Relaxed structures from a DFT study of interstitial Cl in amorphous Ga-Zn oxide (Ga:Zn = 2:1)

They can include metastable forms and reference structures, such as a clean host or a free molecule. Learned potentials proposed many of the starting structures, and made any amorphous part.

A periodic cell (ClGa48O96Zn24, charge -1), relaxed in r2SCAN:
169
Lattice="12.8389 0 0 0 12.8389 0 0 0 12.8389" pbc="T T T"
O 1.473 4.022 0.064
Zn 9.291 7.857 0.058
O 11.223 10.766 0.203
Ga 12.476 4.001 0.308
Zn 4.478 8.208 0.251
O 11.866 2.227 0.42
O 0.704 12.556 0.427
O 4.76 6.304 0.563
O 5.229 12.285 0.564
O 5.894 9.52 0.682
O 6.939 4.602 0.767
Ga 10.091 1.449 0.903
Zn 3.37 11.362 0.915
O 9.239 12.542 0.907
Zn 2.721 2.795 0.989
O 7.712 7.605 1.219
O 3.188 9.257 1.26
Ga 7.253 2.85 1.367
O 10.761 8.087 1.436
Ga 12.806 0.996 1.486
Ga 11.943 6.689 1.468
O 9.048 2.759 1.699
Ga 1.429 8.857 1.689
O 11.71 4.868 1.797
Ga 11.308 9.842 1.783
Ga 7.409 5.958 1.967
Ga 7.025 9.073 2.137
O 1.337 1.972 2.18
O 3.951 3.794 2.154
Ga 4.407 5.593 2.184
O 0.763 7.149 2.197
O 11.207 0.8 2.423
O 0.222 10.157 2.352
O 7.409 10.898 2.381
Zn 5.801 12.007 2.514
Ga 8.972 11.829 2.607
Zn 10.155 4.055 2.694
O 9.025 5.65 2.783
O 3.865 11.538 2.833
O 6.391 2.356 2.932
O 6.001 5.823 3.131
Zn 3.957 9.529 3.094
O 10.199 10.55 3.061
O 3.338 6.515 3.318
Ga 1.589 6.084 3.492
O 5.675 8.882 3.478
Ga 4.787 2.992 3.624
O 8.739 0.478 3.7
O 2.19 9.218 3.764
Ga 1.738 2.486 3.861
O 8.236 8.395 3.944
O 1.316 4.338 4.006
Ga 0.988 10.627 4.049
Ga 10.47 1.255 4.092
O 3.441 1.733 4.085
O 5.707 0.071 4.212
Ga 9.204 6.827 4.18
O 10.228 3.04 4.334
Ga 3.625 12.684 4.338
Ga 7.134 1.223 4.393
O 10.863 7.58 4.432
O 1.666 12.31 4.385
Zn 5.056 6.038 4.837
Zn 10.483 9.621 4.76
Ga 6.767 8.781 4.964
O 4.764 4.106 5.077
O 0.934 6.747 5.093
O 12.401 10.187 5.097
O 11.379 0.281 5.298
O 0.655 2.293 5.325
Zn 2.362 8.095 5.365
O 7.207 2.623 5.566
Zn 8.857 3.657 5.557
O 8.784 5.683 5.594
Ga 12.037 6.85 5.611
Zn 0.399 0.372 5.693
Ga 0.532 4.092 5.753
O 6.366 7.251 6
O 6.756 10.251 6.032
O 11.795 5.065 6.14
O 3.737 6.897 6.076
O 3.918 12.091 6.126
O 10.141 10.254 6.537
Zn 5.674 3.351 6.603
O 1.722 9.385 6.56
Zn 10.488 12.139 6.632
Cl 8.292 0.043 6.688
Ga 12.767 9.64 6.798
Ga 7.89 6.575 6.931
Ga 5.36 11.123 6.879
O 1.754 4.387 7.088
O 11.936 7.952 7.101
Ga 3.115 5.639 7.239
O 8.759 8.146 7.238
Zn 8.345 10.206 7.235
Zn 5.013 7.932 7.272
O 1.213 0.104 7.399
O 9.54 3.434 7.417
Ga 3.036 0.019 7.591
O 4.512 9.683 7.629
Ga 10.845 4.66 7.781
O 4.335 4.417 7.887
O 3.77 1.631 7.979
Ga 10.379 7.963 8.09
Zn 2.607 9.755 8.123
O 5.72 12.299 8.248
O 6.494 2.987 8.413
Zn 2.822 3.175 8.449
O 7.485 5.579 8.374
O 0.013 10.489 8.375
O 11.159 12.406 8.444
O 2.241 6.57 8.583
Ga 8.315 2.921 8.701
O 12.356 4.19 8.684
O 10.165 6.176 8.689
Zn 5.502 1.364 8.816
O 4.915 6.95 8.944
O 2.744 11.628 9.049
Zn 5.782 4.849 9.085
Ga 0.823 5.463 9.1
O 7.762 10.542 9.107
Ga 0.804 12.198 9.1
O 8.427 1.237 9.512
O 10.391 9.204 9.482
Ga 11.378 10.817 9.538
Ga 10.122 0.51 9.622
Zn 0.127 2.55 9.686
Ga 6.51 11.747 9.835
O 11.12 2.021 9.871
O 1.779 3.989 9.932
Ga 8.576 5.921 9.959
O 12.673 6.748 10.014
Ga 3.336 7.403 10.002
O 7.825 7.794 9.998
O 2.575 9.098 9.96
O 1.143 0.974 10.059
O 8.894 4.029 10.139
Ga 8.669 9.423 10.233
Ga 6.104 7.407 10.327
O 5.738 0.669 10.619
Ga 3.428 10.634 10.563
O 12.828 11.331 10.653
O 10.095 11.789 10.656
O 6.54 5.62 10.84
O 5.26 10.721 10.819
Ga 10.199 3.072 11.053
Ga 11.384 6.083 11.141
O 4.713 8.063 11.224
O 2.423 6.486 11.348
Zn 7.686 1.089 11.418
Ga 2.547 4.656 11.527
O 9.645 6.523 11.464
O 4.263 4.043 11.623
O 11.498 4.258 11.556
Zn 0.859 7.668 11.567
O 7.554 11.854 11.618
Zn 1.874 0.45 11.748
O 9.424 1.753 12.031
O 2.639 11.429 11.993
O 8.857 9.582 12.061
Ga 5.028 1.022 12.322
Ga 5.609 5.023 12.331
Ga 9.497 11.341 12.326
Ga 0.18 10.953 12.431
Ga 6.168 10.955 12.47
O 3.303 1.428 12.633
O 12.473 6.454 12.589
O 6.532 1.974 12.791
O 0.736 9.182 12.759

A periodic cell (ClGa48O96Zn24, charge -1), relaxed in HSE06:
169
Lattice="12.8389 0 0 0 12.8389 0 0 0 12.8389" pbc="T T T"
O 1.459 4.016 0.059
Zn 9.289 7.859 0.062
O 11.225 10.756 0.206
Ga 12.467 3.996 0.314
Zn 4.49 8.209 0.252
O 11.858 2.228 0.427
O 0.685 12.555 0.416
O 4.756 6.302 0.572
O 5.23 12.279 0.564
O 5.904 9.522 0.682
O 6.926 4.604 0.772
Ga 10.087 1.449 0.903
Zn 3.38 11.358 0.913
O 9.253 12.535 0.903
Zn 2.721 2.793 0.979
O 7.715 7.608 1.231
O 3.186 9.258 1.262
Ga 7.249 2.854 1.363
O 10.774 8.085 1.433
Ga 12.801 0.995 1.48
Ga 11.953 6.691 1.465
O 9.041 2.758 1.691
Ga 1.429 8.858 1.684
O 11.706 4.876 1.791
Ga 11.314 9.838 1.783
Ga 7.4 5.961 1.967
Ga 7.025 9.077 2.143
O 1.334 1.964 2.175
O 3.949 3.79 2.157
Ga 4.404 5.585 2.187
O 0.77 7.149 2.191
O 11.207 0.804 2.418
O 0.226 10.146 2.359
O 7.417 10.899 2.376
Zn 5.805 12.002 2.521
Ga 8.979 11.827 2.602
Zn 10.143 4.059 2.686
O 9.009 5.651 2.791
O 3.87 11.545 2.84
O 6.394 2.363 2.929
O 5.992 5.834 3.126
Zn 3.953 9.54 3.092
O 10.203 10.548 3.053
O 3.332 6.494 3.32
Ga 1.584 6.08 3.486
O 5.677 8.901 3.48
Ga 4.787 2.984 3.618
O 8.744 0.472 3.697
Ga 1.736 2.49 3.849
O 2.196 9.219 3.777
O 8.223 8.39 3.945
O 1.307 4.338 3.996
Ga 10.473 1.254 4.087
O 3.435 1.734 4.076
Ga 0.992 10.62 4.052
O 5.709 0.091 4.205
Ga 9.196 6.83 4.181
O 10.227 3.036 4.322
Ga 3.623 12.688 4.339
Ga 7.143 1.227 4.384
O 10.853 7.575 4.442
O 1.671 12.298 4.391
Zn 5.048 6.03 4.836
Zn 10.498 9.627 4.761
Ga 6.763 8.787 4.963
O 4.782 4.094 5.067
O 0.919 6.742 5.077
O 12.413 10.187 5.106
O 11.377 0.294 5.301
O 0.662 2.299 5.313
Zn 2.348 8.081 5.369
O 7.225 2.62 5.556
Zn 8.873 3.659 5.56
O 8.779 5.693 5.597
Ga 12.032 6.847 5.611
Zn 0.403 0.381 5.692
Ga 0.541 4.093 5.746
O 6.366 7.26 5.997
O 6.752 10.255 6.029
O 11.807 5.065 6.145
O 3.733 6.888 6.081
O 3.929 12.112 6.13
O 10.13 10.268 6.528
Zn 5.693 3.344 6.591
O 1.711 9.348 6.585
Zn 10.477 12.154 6.635
Cl 8.278 0.049 6.687
Ga 12.768 9.635 6.804
Ga 7.889 6.586 6.928
Ga 5.363 11.132 6.877
O 1.774 4.375 7.067
O 11.922 7.957 7.091
Ga 3.118 5.635 7.247
Zn 8.339 10.213 7.234
Zn 5.008 7.927 7.27
O 8.754 8.151 7.25
O 1.22 0.107 7.4
O 9.548 3.448 7.426
Ga 3.037 0.025 7.594
O 4.512 9.686 7.596
Ga 10.859 4.665 7.783
O 4.345 4.42 7.884
O 3.773 1.622 8.009
Ga 10.375 7.971 8.087
Zn 2.626 9.762 8.117
O 5.729 12.289 8.255
O 6.507 2.984 8.405
Zn 2.831 3.184 8.435
O 7.486 5.601 8.377
O 12.834 10.514 8.361
O 11.139 12.416 8.449
O 2.241 6.554 8.589
Ga 8.325 2.926 8.703
O 12.368 4.198 8.681
O 10.168 6.183 8.676
Zn 5.513 1.357 8.825
O 4.909 6.957 8.944
O 2.743 11.625 9.045
Zn 5.797 4.839 9.078
Ga 0.827 5.463 9.122
O 7.759 10.534 9.117
Ga 0.807 12.192 9.096
O 8.437 1.252 9.517
O 10.385 9.216 9.471
Ga 11.369 10.831 9.531
Ga 10.124 0.522 9.635
Zn 0.123 2.545 9.688
Ga 6.506 11.732 9.842
O 11.115 2.034 9.881
O 1.781 3.986 9.934
Ga 8.594 5.931 9.944
O 12.667 6.74 10.022
Ga 3.339 7.402 10.005
O 7.819 7.785 10.018
O 2.592 9.096 9.954
O 1.129 0.961 10.059
O 8.895 4.041 10.136
Ga 8.668 9.413 10.231
Ga 6.1 7.385 10.325
O 5.744 0.66 10.627
Ga 3.423 10.636 10.563
O 12.828 11.313 10.644
O 10.105 11.805 10.666
O 6.512 5.604 10.839
O 5.251 10.722 10.825
Ga 10.188 3.08 11.057
Ga 11.386 6.081 11.153
O 4.718 8.049 11.225
O 2.419 6.479 11.337
Zn 7.687 1.079 11.424
Ga 2.536 4.653 11.53
O 9.652 6.53 11.454
O 11.482 4.262 11.572
Zn 0.858 7.666 11.569
O 7.552 11.841 11.618
Zn 1.875 0.443 11.747
O 4.241 4.037 11.668
O 9.422 1.761 12.035
O 2.64 11.426 11.992
O 8.872 9.582 12.051
Ga 5.031 1.016 12.324
Ga 5.594 5.023 12.337
Ga 9.507 11.335 12.325
Ga 0.17 10.952 12.423
Ga 6.165 10.955 12.47
O 3.308 1.417 12.632
O 12.474 6.458 12.59
O 6.531 1.963 12.8
O 0.74 9.188 12.76
